Relaxed structures: Cmcm MgTi2O5(001) on P-3m1 Nd2O3(0001)

4 cells of MgTi2O5(001) on 6 of Nd2O3(0001), with [100] along [11-20]; the film is strained by +2.9% and +2.8% in the plane and −1.8% along its normal. The learned potential PET-MAD placed the film on the substrate, for up to three pairs of terminations. DFT then relaxed up to 6 Å on each side of the interface, with the rest of the substrate held and the rest of the film rigid, and the same atoms of each slab alone.

The interface (16 Mg, 48 Nd, 152 O and 32 Ti atoms), relaxed in r2SCAN+rVV10:
248
Lattice="3.8412 0 0 0 19.9593 0 0 0 56" pbc="T T F"
O 3.841 2.216 6.791
O 1.92 5.543 6.791
O 3.841 8.869 6.791
O 1.92 12.196 6.791
O 3.841 15.522 6.791
O 1.92 18.849 6.791
Nd 1.919 1.106 7.474
Nd 3.84 4.432 7.474
Nd 1.919 7.759 7.474
Nd 3.84 11.085 7.474
Nd 1.919 14.412 7.474
Nd 3.84 17.739 7.474
O 0.003 0.006 9.043
O 1.924 3.333 9.043
O 0.003 6.659 9.043
O 1.924 9.986 9.043
O 0.003 13.312 9.043
O 1.924 16.639 9.043
Nd 3.839 2.217 10.576
Nd 1.919 5.543 10.576
Nd 3.839 8.87 10.576
Nd 1.919 12.196 10.576
Nd 3.839 15.523 10.576
Nd 1.919 18.849 10.576
O 1.922 1.11 11.27
O 0.002 4.436 11.27
O 1.922 7.763 11.27
O 0.002 11.09 11.27
O 1.922 14.416 11.27
O 0.002 17.743 11.27
O 0 2.218 13.081
O 1.921 5.544 13.081
O 0 8.871 13.081
O 1.921 12.197 13.081
O 0 15.524 13.081
O 1.921 18.851 13.081
Nd 1.921 1.109 13.723
Nd 0 4.435 13.723
Nd 1.921 7.762 13.723
Nd 0 11.088 13.723
Nd 1.921 14.415 13.723
Nd 0 17.742 13.723
O 0 0 15.201
O 1.921 3.327 15.201
O 0 6.653 15.201
O 1.921 9.98 15.201
O 0 13.306 15.201
O 1.921 16.633 15.201
Nd 0 2.218 16.678
Nd 1.921 5.544 16.678
Nd 0 8.871 16.678
Nd 1.921 12.197 16.678
Nd 0 15.524 16.678
Nd 1.921 18.851 16.678
O 1.921 1.109 17.32
O 0 4.435 17.32
O 1.921 7.762 17.32
O 0 11.088 17.32
O 1.921 14.415 17.32
O 0 17.742 17.32
O 0 2.218 19.065
O 1.921 5.544 19.065
O 0 8.871 19.065
O 1.921 12.197 19.065
O 0 15.524 19.065
O 1.921 18.851 19.065
Nd 1.921 1.109 19.707
Nd 0 4.435 19.707
Nd 1.921 7.762 19.707
Nd 0 11.088 19.707
Nd 1.921 14.415 19.707
Nd 0 17.742 19.707
O 0 0 21.184
O 1.921 3.327 21.184
O 0 6.653 21.184
O 1.921 9.98 21.184
O 0 13.306 21.184
O 1.921 16.633 21.184
Nd 0 2.218 22.662
Nd 1.921 5.544 22.662
Nd 0 8.871 22.662
Nd 1.921 12.197 22.662
Nd 0 15.524 22.662
Nd 1.921 18.851 22.662
O 1.921 1.109 23.304
O 0 4.435 23.304
O 1.921 7.762 23.304
O 0 11.088 23.304
O 1.921 14.415 23.304
O 0 17.742 23.304
O 3.695 2.201 25.025
O 2.068 12.181 25.025
O 0.231 8.91 25.069
O 1.69 18.89 25.069
O 1.94 5.544 25.21
O 3.822 15.524 25.21
Nd 1.799 1.132 25.694
Nd 0.122 11.112 25.695
Nd 0.049 4.36 25.797
Nd 2.156 7.785 25.752
Nd 1.872 14.341 25.797
Nd 3.607 17.765 25.753
O 1.298 2.837 27.257
O 0.627 12.816 27.258
O 0.752 7.508 27.494
O 1.175 17.487 27.492
O 3.119 0.22 27.726
O 2.647 10.201 27.727
O 3.138 4.77 28.105
O 2.63 14.75 28.105
Nd 3.143 2.507 28.725
Nd 2.625 12.487 28.726
Nd 1.173 5.801 29.014
Nd 0.558 9.254 29.026
Nd 0.753 15.78 29.013
Nd 1.368 19.233 29.026
O 3.009 7.223 29.639
O 2.76 17.204 29.638
O 1.19 1.552 29.789
O 0.736 11.532 29.79
O 1.009 4.158 30.791
O 0.918 14.137 30.791
O 2.732 9.358 30.878
O 3.036 19.338 30.877
O 1.013 6.944 31.424
Ti 2.837 7.468 31.448
O 0.915 16.924 31.423
Ti 2.931 17.448 31.448
Ti 1.094 2.396 31.469
Ti 0.833 12.375 31.469
O 3.018 2.078 31.583
O 2.75 12.057 31.584
Ti 2.968 0.202 32.629
Ti 1.011 5.131 32.631
O 2.921 5.683 32.567
Ti 2.799 10.182 32.629
Ti 0.914 15.111 32.631
O 2.849 15.663 32.566
O 1.055 0.698 32.662
O 0.873 10.678 32.662
O 1.083 3.437 33.186
O 2.911 8.425 33.151
O 0.843 13.417 33.186
O 2.857 18.405 33.151
O 0.981 6.005 34.428
O 0.947 15.985 34.428
O 2.934 1.039 34.483
Mg 1.009 1.866 34.499
Mg 2.905 6.869 34.47
O 2.835 11.019 34.483
Mg 0.918 11.846 34.499
Mg 2.864 16.849 34.47
O 0.963 3.422 35.787
O 2.884 8.412 35.787
O 0.963 13.401 35.787
O 2.884 18.391 35.787
Ti 2.883 0.187 36.266
O 0.964 0.727 36.31
Ti 0.963 5.177 36.266
O 2.885 5.716 36.31
Ti 2.883 10.167 36.266
O 0.964 10.706 36.31
Ti 0.963 15.157 36.266
O 2.885 15.696 36.31
O 2.885 1.999 37.517
O 0.964 6.989 37.517
O 2.885 11.979 37.517
O 0.964 16.968 37.517
Ti 0.965 2.541 37.559
Ti 2.886 7.531 37.559
Ti 0.965 12.521 37.559
Ti 2.886 17.511 37.559
O 0.966 4.295 38.042
O 2.886 9.285 38.042
O 0.966 14.275 38.042
O 2.886 19.265 38.042
Mg 2.885 0.836 39.36
O 0.964 1.672 39.359
Mg 0.965 5.826 39.36
O 2.884 6.662 39.359
Mg 2.885 10.816 39.36
O 0.964 11.652 39.359
Mg 0.965 15.806 39.36
O 2.884 16.642 39.359
O 0.966 4.294 40.678
O 2.886 9.284 40.678
O 0.966 14.274 40.678
O 2.886 19.264 40.678
O 2.885 1.998 41.203
Ti 0.966 2.54 41.162
O 0.964 6.988 41.203
Ti 2.887 7.53 41.162
O 2.885 11.978 41.203
Ti 0.966 12.52 41.162
O 0.964 16.968 41.203
Ti 2.887 17.51 41.162
O 0.964 0.727 42.41
O 2.885 5.717 42.41
O 0.964 10.707 42.41
O 2.885 15.697 42.41
Ti 2.884 0.187 42.453
Ti 0.964 5.177 42.453
Ti 2.884 10.166 42.453
Ti 0.964 15.156 42.453
O 0.963 3.421 42.933
O 2.883 8.411 42.933
O 0.963 13.4 42.933
O 2.883 18.39 42.933
O 2.885 1.056 44.252
Mg 0.963 1.892 44.253
O 0.965 6.046 44.252
Mg 2.884 6.882 44.253
O 2.885 11.036 44.252
Mg 0.963 11.871 44.253
O 0.965 16.026 44.252
Mg 2.884 16.861 44.253
O 0.967 3.43 45.575
O 2.887 8.42 45.575
O 0.967 13.41 45.575
O 2.887 18.4 45.575
Ti 2.888 0.167 46.025
Ti 0.967 5.157 46.025
Ti 2.888 10.147 46.025
Ti 0.967 15.137 46.025
O 0.963 0.704 46.087
O 2.883 5.693 46.087
O 0.963 10.683 46.087
O 2.883 15.673 46.087
O 2.885 2.048 47.232
O 0.964 7.038 47.232
O 2.885 12.028 47.232
O 0.964 17.018 47.232
Ti 0.966 2.519 47.396
Ti 2.886 7.509 47.396
Ti 0.966 12.498 47.396
Ti 2.886 17.488 47.396
O 0.964 4.295 47.892
O 2.884 9.285 47.892
O 0.964 14.275 47.892
O 2.884 19.265 47.892
Mg 2.884 0.961 48.91
Mg 0.964 5.951 48.91
Mg 2.884 10.941 48.91
Mg 0.964 15.93 48.91
O 0.964 1.552 49.032
O 2.885 6.542 49.032
O 0.964 11.532 49.032
O 2.885 16.522 49.032

The strained slab of Cmcm MgTi2O5(001) alone (16 Mg, 80 O and 32 Ti atoms), relaxed in r2SCAN+rVV10:
128
Lattice="3.8412 0 0 0 19.9593 0 0 0 32" pbc="T T F"
O 0.965 4.277 6.95
O 2.886 9.267 6.95
O 0.965 14.256 6.95
O 2.886 19.246 6.95
O 2.886 2.064 7.529
O 0.965 7.054 7.529
O 2.886 12.044 7.529
O 0.965 17.034 7.529
Ti 0.965 2.63 7.654
Ti 2.886 7.619 7.654
Ti 0.965 12.609 7.654
Ti 2.886 17.599 7.654
Ti 2.887 0.309 8.539
Ti 0.966 5.299 8.539
Ti 2.887 10.288 8.539
Ti 0.966 15.278 8.539
O 0.965 0.735 8.632
O 2.886 5.725 8.632
O 0.965 10.715 8.632
O 2.886 15.705 8.632
O 0.966 3.435 9.236
O 2.886 8.425 9.236
O 0.966 13.414 9.236
O 2.886 18.404 9.236
O 2.886 1.012 10.483
Mg 0.965 1.824 10.544
O 0.965 6.001 10.483
Mg 2.886 6.814 10.544
O 2.886 10.991 10.483
Mg 0.965 11.803 10.544
O 0.965 15.981 10.483
Mg 2.886 16.793 10.544
O 0.964 3.394 11.815
O 2.885 8.384 11.815
O 0.964 13.374 11.815
O 2.885 18.363 11.815
Ti 2.884 0.159 12.293
O 0.965 0.699 12.337
Ti 0.964 5.149 12.293
O 2.886 5.689 12.337
Ti 2.884 10.139 12.293
O 0.965 10.679 12.337
Ti 0.964 15.129 12.293
O 2.886 15.668 12.337
O 2.886 1.971 13.544
O 0.965 6.961 13.544
O 2.886 11.951 13.544
O 0.965 16.941 13.544
Ti 0.966 2.513 13.586
Ti 2.887 7.503 13.586
Ti 0.966 12.493 13.586
Ti 2.887 17.483 13.586
O 0.967 4.268 14.07
O 2.888 9.257 14.07
O 0.967 14.247 14.07
O 2.888 19.237 14.07
Mg 2.887 0.808 15.387
O 0.965 1.644 15.387
Mg 0.966 5.798 15.387
O 2.885 6.634 15.387
Mg 2.887 10.788 15.387
O 0.965 11.624 15.387
Mg 0.966 15.778 15.387
O 2.885 16.614 15.387
O 0.967 4.267 16.705
O 2.888 9.256 16.705
O 0.967 14.246 16.705
O 2.888 19.236 16.705
O 2.886 1.971 17.23
Ti 0.967 2.512 17.189
O 0.965 6.961 17.23
Ti 2.888 7.502 17.189
O 2.886 11.95 17.23
Ti 0.967 12.492 17.189
O 0.965 16.94 17.23
Ti 2.888 17.482 17.189
O 0.965 0.699 18.438
O 2.886 5.689 18.438
O 0.965 10.679 18.438
O 2.886 15.669 18.438
Ti 2.885 0.159 18.48
Ti 0.965 5.149 18.48
Ti 2.885 10.139 18.48
Ti 0.965 15.129 18.48
O 0.964 3.393 18.96
O 2.885 8.383 18.96
O 0.964 13.373 18.96
O 2.885 18.363 18.96
O 2.886 1.029 20.279
Mg 0.964 1.864 20.28
O 0.966 6.019 20.279
Mg 2.885 6.854 20.28
O 2.886 11.008 20.279
Mg 0.964 11.844 20.28
O 0.966 15.998 20.279
Mg 2.885 16.834 20.28
O 0.968 3.403 21.603
O 2.889 8.393 21.603
O 0.968 13.382 21.603
O 2.889 18.372 21.603
Ti 2.889 0.139 22.053
O 0.964 0.676 22.114
Ti 0.968 5.129 22.053
O 2.884 5.666 22.114
Ti 2.889 10.119 22.053
O 0.964 10.656 22.114
Ti 0.968 15.109 22.053
O 2.884 15.645 22.114
O 2.886 2.021 23.259
O 0.965 7.01 23.259
O 2.886 12 23.259
O 0.965 16.99 23.259
Ti 0.967 2.491 23.423
Ti 2.888 7.481 23.423
Ti 0.967 12.471 23.423
Ti 2.888 17.461 23.423
O 0.965 4.268 23.92
O 2.885 9.258 23.92
O 0.965 14.247 23.92
O 2.885 19.237 23.92
Mg 2.885 0.933 24.937
Mg 0.965 5.923 24.937
Mg 2.885 10.913 24.937
Mg 0.965 15.903 24.937
O 0.965 1.524 25.06
O 2.886 6.514 25.06
O 0.965 11.504 25.06
O 2.886 16.494 25.06

The interface (16 Mg, 48 Nd, 152 O and 32 Ti atoms), relaxed in r2SCAN+rVV10:
248
Lattice="3.8412 0 0 0 19.9593 0 0 0 56" pbc="T T F"
O 3.841 2.216 6.535
O 1.92 5.543 6.535
O 3.841 8.869 6.535
O 1.92 12.196 6.535
O 3.841 15.522 6.535
O 1.92 18.849 6.535
Nd 1.919 1.106 7.218
Nd 3.84 4.432 7.218
Nd 1.919 7.759 7.218
Nd 3.84 11.085 7.218
Nd 1.919 14.412 7.218
Nd 3.84 17.739 7.218
O 0.003 0.006 8.786
O 1.924 3.333 8.786
O 0.003 6.659 8.786
O 1.924 9.986 8.786
O 0.003 13.312 8.786
O 1.924 16.639 8.786
Nd 3.839 2.217 10.319
Nd 1.919 5.543 10.319
Nd 3.839 8.87 10.319
Nd 1.919 12.196 10.319
Nd 3.839 15.523 10.319
Nd 1.919 18.849 10.319
O 1.922 1.11 11.014
O 0.002 4.436 11.014
O 1.922 7.763 11.014
O 0.002 11.09 11.014
O 1.922 14.416 11.014
O 0.002 17.743 11.014
O 0 2.218 12.825
O 1.921 5.544 12.825
O 0 8.871 12.825
O 1.921 12.197 12.825
O 0 15.524 12.825
O 1.921 18.851 12.825
Nd 1.921 1.109 13.467
Nd 0 4.435 13.467
Nd 1.921 7.762 13.467
Nd 0 11.088 13.467
Nd 1.921 14.415 13.467
Nd 0 17.742 13.467
O 0 0 14.944
O 1.921 3.327 14.944
O 0 6.653 14.944
O 1.921 9.98 14.944
O 0 13.306 14.944
O 1.921 16.633 14.944
Nd 0 2.218 16.422
Nd 1.921 5.544 16.422
Nd 0 8.871 16.422
Nd 1.921 12.197 16.422
Nd 0 15.524 16.422
Nd 1.921 18.851 16.422
O 1.921 1.109 17.064
O 0 4.435 17.064
O 1.921 7.762 17.064
O 0 11.088 17.064
O 1.921 14.415 17.064
O 0 17.742 17.064
O 0 2.218 18.808
O 1.921 5.544 18.808
O 0 8.871 18.808
O 1.921 12.197 18.808
O 0 15.524 18.808
O 1.921 18.851 18.808
Nd 1.921 1.109 19.451
Nd 0 4.435 19.451
Nd 1.921 7.762 19.451
Nd 0 11.088 19.451
Nd 1.921 14.415 19.451
Nd 0 17.742 19.451
O 0 0 20.928
O 1.921 3.327 20.928
O 0 6.653 20.928
O 1.921 9.98 20.928
O 0 13.306 20.928
O 1.921 16.633 20.928
Nd 0 2.218 22.405
Nd 1.921 5.544 22.405
Nd 0 8.871 22.405
Nd 1.921 12.197 22.405
Nd 0 15.524 22.405
Nd 1.921 18.851 22.405
O 1.921 1.109 23.048
O 0 4.435 23.048
O 1.921 7.762 23.048
O 0 11.088 23.048
O 1.921 14.415 23.048
O 0 17.742 23.048
O 3.815 2.18 24.77
O 1.81 5.56 24.839
O 3.725 8.908 24.791
O 1.948 12.159 24.769
O 0.11 15.54 24.841
O 2.036 18.889 24.79
Nd 1.882 1.134 25.447
Nd 3.737 4.38 25.441
Nd 1.808 7.787 25.442
Nd 0.04 11.113 25.447
Nd 2.025 14.359 25.441
Nd 0.112 17.768 25.442
O 1.787 3.29 26.771
O 0.133 13.269 26.769
O 3.523 6.779 26.912
O 2.237 16.764 26.915
O 0.393 0.029 27.194
O 1.519 10.009 27.198
Nd 1.788 5.544 28.217
Nd 0.132 15.526 28.215
Nd 0.561 2.237 28.572
Nd 1.354 12.218 28.574
O 3.688 4.437 28.732
Nd 3.303 8.893 28.696
O 2.073 14.417 28.729
Nd 2.455 18.871 28.695
O 1.383 7.607 29.157
O 0.533 17.587 29.158
O 2.488 1.201 29.362
O 3.268 11.181 29.363
O 0.797 2.861 31.007
O 1.118 12.842 31.006
Mg 2.686 2.152 31.147
Mg 1.184 7.399 31.126
O 3.128 8.17 31.071
Mg 3.07 12.133 31.148
Mg 0.732 17.379 31.127
O 2.63 18.149 31.072
O 1.014 5.667 32.144
O 0.902 15.647 32.145
O 2.819 0.661 32.342
O 2.936 10.641 32.343
Ti 0.882 3.891 32.649
Ti 1.033 13.871 32.649
O 2.772 3.386 32.805
Ti 3.019 8.881 32.83
O 2.985 13.366 32.805
Ti 2.736 18.861 32.83
O 1.114 8.362 32.926
O 0.802 18.342 32.927
O 0.883 2.087 34.026
O 2.968 7.053 34.019
O 1.032 12.066 34.026
O 2.789 17.033 34.019
Ti 2.766 1.55 34.108
Ti 1.004 6.523 34.06
Ti 2.993 11.53 34.108
Ti 0.912 16.503 34.061
O 0.903 4.776 34.464
O 1.012 14.756 34.465
O 3.058 9.785 34.603
O 2.701 19.765 34.604
Mg 0.917 3.264 35.837
Mg 0.999 13.243 35.837
O 2.843 2.425 35.881
O 1.006 7.358 35.854
Mg 2.924 8.22 35.874
O 2.913 12.404 35.881
O 0.909 17.338 35.855
Mg 2.834 18.2 35.874
O 0.959 4.781 37.186
O 2.88 9.771 37.186
O 0.959 14.761 37.186
O 2.88 19.751 37.186
Ti 2.88 1.546 37.671
O 0.957 2.087 37.712
Ti 0.96 6.535 37.671
O 2.878 7.077 37.712
Ti 2.88 11.525 37.671
O 0.957 12.067 37.712
Ti 0.96 16.515 37.671
O 2.878 17.057 37.712
O 2.878 3.359 38.919
O 0.958 8.348 38.919
O 2.878 13.338 38.919
O 0.958 18.328 38.919
Ti 0.957 3.899 38.961
Ti 2.877 8.889 38.961
Ti 0.957 13.879 38.961
Ti 2.877 18.869 38.961
O 2.877 0.665 39.441
O 0.956 5.655 39.441
O 2.877 10.645 39.441
O 0.956 15.634 39.441
Mg 2.877 2.194 40.761
O 0.958 3.029 40.761
Mg 0.957 7.184 40.761
O 2.878 8.019 40.761
Mg 2.877 12.174 40.761
O 0.958 13.009 40.761
Mg 0.957 17.163 40.761
O 2.878 17.999 40.761
O 2.877 0.664 42.08
O 0.957 5.654 42.08
O 2.877 10.644 42.08
O 0.957 15.634 42.08
O 2.878 3.359 42.603
Ti 0.956 3.899 42.559
O 0.958 8.349 42.603
Ti 2.877 8.888 42.559
O 2.878 13.339 42.603
Ti 0.956 13.878 42.559
O 0.958 18.329 42.603
Ti 2.877 18.868 42.559
O 0.958 2.087 43.81
O 2.878 7.077 43.81
O 0.958 12.067 43.81
O 2.878 17.056 43.81
Ti 2.879 1.545 43.852
Ti 0.959 6.535 43.852
Ti 2.879 11.524 43.852
Ti 0.959 16.514 43.852
O 0.959 4.78 44.335
O 2.88 9.77 44.335
O 0.959 14.76 44.335
O 2.88 19.75 44.335
Mg 0.957 3.217 45.605
Mg 2.878 8.206 45.605
Mg 0.957 13.196 45.605
Mg 2.878 18.186 45.605
O 2.878 2.4 45.672
O 0.958 7.389 45.672
O 2.878 12.379 45.672
O 0.958 17.369 45.672
O 0.958 4.808 46.925
O 2.878 9.798 46.925
O 0.958 14.788 46.925
O 2.878 19.778 46.925
O 0.957 2.124 47.529
O 2.877 7.114 47.529
O 0.957 12.104 47.529
O 2.877 17.094 47.529
Ti 2.876 1.692 47.617
Ti 0.956 6.682 47.617
Ti 2.876 11.672 47.617
Ti 0.956 16.662 47.617
Ti 0.955 4.003 48.508
Ti 2.876 8.993 48.508
Ti 0.955 13.983 48.508
Ti 2.876 18.973 48.508
O 2.878 3.44 48.65
O 0.957 8.43 48.65
O 2.878 13.42 48.65
O 0.957 18.41 48.65
O 2.876 0.669 49.207
O 0.955 5.659 49.207
O 2.876 10.648 49.207
O 0.955 15.638 49.207

The strained slab of Cmcm MgTi2O5(001) alone (16 Mg, 80 O and 32 Ti atoms), relaxed in r2SCAN+rVV10:
128
Lattice="3.8412 0 0 0 19.9593 0 0 0 32" pbc="T T F"
O 0.952 2.897 6.944
O 2.874 7.887 6.944
O 0.953 12.877 6.943
O 2.872 17.867 6.944
Mg 2.873 2.298 7.058
Mg 0.953 7.288 7.058
Mg 2.873 12.277 7.058
Mg 0.952 17.267 7.059
O 2.873 0.641 8.08
O 0.953 5.631 8.08
O 2.874 10.621 8.08
O 0.952 15.611 8.08
Ti 0.953 3.857 8.585
Ti 2.874 8.847 8.585
Ti 0.952 13.836 8.585
Ti 2.873 18.827 8.585
O 2.873 3.377 8.744
O 0.953 8.366 8.744
O 2.873 13.356 8.744
O 0.952 18.346 8.744
O 0.952 2.049 9.885
O 2.873 7.038 9.886
O 0.953 12.028 9.885
O 2.872 17.018 9.886
Ti 2.873 1.514 9.95
Ti 0.952 6.503 9.95
Ti 2.876 11.493 9.95
Ti 0.957 16.483 9.95
O 0.952 4.766 10.394
O 2.875 9.756 10.394
O 0.955 14.746 10.393
O 2.872 19.736 10.394
O 2.873 2.369 11.726
Mg 0.953 3.22 11.709
O 0.953 7.359 11.726
Mg 2.874 8.21 11.709
O 2.874 12.349 11.726
Mg 0.954 13.2 11.709
O 0.953 17.339 11.726
Mg 2.874 18.189 11.709
O 0.955 4.752 13.044
O 2.875 9.742 13.044
O 0.955 14.732 13.044
O 2.875 19.722 13.044
Ti 2.876 1.516 13.528
Ti 0.955 6.506 13.528
Ti 2.876 11.496 13.528
Ti 0.955 16.486 13.528
O 0.953 2.058 13.569
O 2.873 7.048 13.569
O 0.953 12.038 13.569
O 2.873 17.028 13.569
O 2.873 3.329 14.777
Ti 0.952 3.87 14.819
O 0.953 8.319 14.777
Ti 2.873 8.86 14.819
O 2.873 13.309 14.777
Ti 0.952 13.849 14.819
O 0.953 18.299 14.777
Ti 2.873 18.839 14.819
O 2.872 0.636 15.299
O 0.952 5.625 15.299
O 2.872 10.615 15.299
O 0.952 15.605 15.299
Mg 2.873 2.165 16.619
O 0.953 3 16.618
Mg 0.952 7.154 16.619
O 2.874 7.99 16.618
Mg 2.873 12.144 16.619
O 0.953 12.98 16.618
Mg 0.952 17.134 16.619
O 2.874 17.97 16.618
O 2.873 0.635 17.938
O 0.952 5.625 17.938
O 2.873 10.615 17.938
O 0.952 15.604 17.938
Ti 0.952 3.869 18.417
Ti 2.872 8.859 18.417
Ti 0.952 13.849 18.417
Ti 2.872 18.839 18.417
O 2.874 3.33 18.46
O 0.953 8.32 18.46
O 2.874 13.31 18.46
O 0.953 18.299 18.46
Ti 2.875 1.516 19.71
O 0.953 2.058 19.668
Ti 0.954 6.505 19.71
O 2.874 7.048 19.668
Ti 2.875 11.495 19.71
O 0.953 12.037 19.668
Ti 0.954 16.485 19.71
O 2.874 17.027 19.668
O 0.955 4.751 20.193
O 2.875 9.741 20.193
O 0.955 14.731 20.193
O 2.875 19.721 20.193
O 2.874 2.37 21.53
Mg 0.953 3.187 21.463
O 0.953 7.36 21.53
Mg 2.873 8.177 21.463
O 2.874 12.35 21.53
Mg 0.953 13.167 21.463
O 0.953 17.34 21.53
Mg 2.873 18.157 21.463
O 0.953 4.779 22.782
O 2.874 9.769 22.782
O 0.953 14.759 22.782
O 2.874 19.748 22.782
O 0.952 2.095 23.387
O 2.873 7.085 23.387
O 0.952 12.075 23.387
O 2.873 17.064 23.387
Ti 2.872 1.663 23.474
Ti 0.951 6.653 23.474
Ti 2.872 11.643 23.474
Ti 0.951 16.633 23.474
Ti 0.951 3.974 24.366
Ti 2.872 8.964 24.366
Ti 0.951 13.954 24.366
Ti 2.872 18.944 24.366
O 2.873 3.411 24.508
O 0.953 8.401 24.508
O 2.873 13.391 24.508
O 0.953 18.381 24.508
O 2.871 0.639 25.065
O 0.951 5.629 25.065
O 2.871 10.619 25.065
O 0.951 15.609 25.065
